Relaxed structures: FrLuSe2

In FrLuSe2, every Se atom was replaced by S or Te. Each began in the structure of FrLuSe2, and the atoms and the lattice relaxed within its symmetry.

FrLuSe2 (P63/mmc), relaxed in PBEsol:
{"group": "P6_3/mmc", "cell": {"a": 4.121, "c": 16.693}, "sites": [["Fr", "2c", "1/3", "2/3", 0.25], ["Lu", "2a", 0, 0, 0], ["Se", "4f", "1/3", "2/3", 0.5906]]}

FrLuSe2 (P63/mmc), relaxed in r2SCAN+SOC:
{"group": "P6_3/mmc", "cell": {"a": 4.171, "c": 16.96}, "sites": [["Fr", "2c", "1/3", "2/3", 0.25], ["Lu", "2a", 0, 0, 0], ["Se", "4f", "1/3", "2/3", 0.5893]]}

FrLuS2 (P63/mmc), relaxed in r2SCAN+SOC:
{"group": "P6_3/mmc", "cell": {"a": 4.015, "c": 16.338}, "sites": [["Fr", "2c", "1/3", "2/3", 0.25], ["Lu", "2a", 0, 0, 0], ["S", "4f", "1/3", "2/3", 0.5874]]}

FrLuS2 (P63/mmc), held on the lattice of FrLuSe2, relaxed in r2SCAN:
{"group": "P6_3/mmc", "cell": {"a": 4.175, "c": 16.971}, "sites": [["Fr", "2c", "1/3", "2/3", 0.25], ["Lu", "2a", 0, 0, 0], ["S", "4f", "1/3", "2/3", 0.5834]]}

FrLuS2 (P63/mmc), held on the lattice of FrLuSe2, relaxed in PBEsol:
{"group": "P6_3/mmc", "cell": {"a": 4.121, "c": 16.692}, "sites": [["Fr", "2c", "1/3", "2/3", 0.25], ["Lu", "2a", 0, 0, 0], ["S", "4f", "1/3", "2/3", 0.5845]]}

FrLuS2 (P63/mmc), held on the lattice of FrLuSe2, relaxed in r2SCAN+SOC:
{"group": "P6_3/mmc", "cell": {"a": 4.171, "c": 16.96}, "sites": [["Fr", "2c", "1/3", "2/3", 0.25], ["Lu", "2a", 0, 0, 0], ["S", "4f", "1/3", "2/3", 0.5834]]}
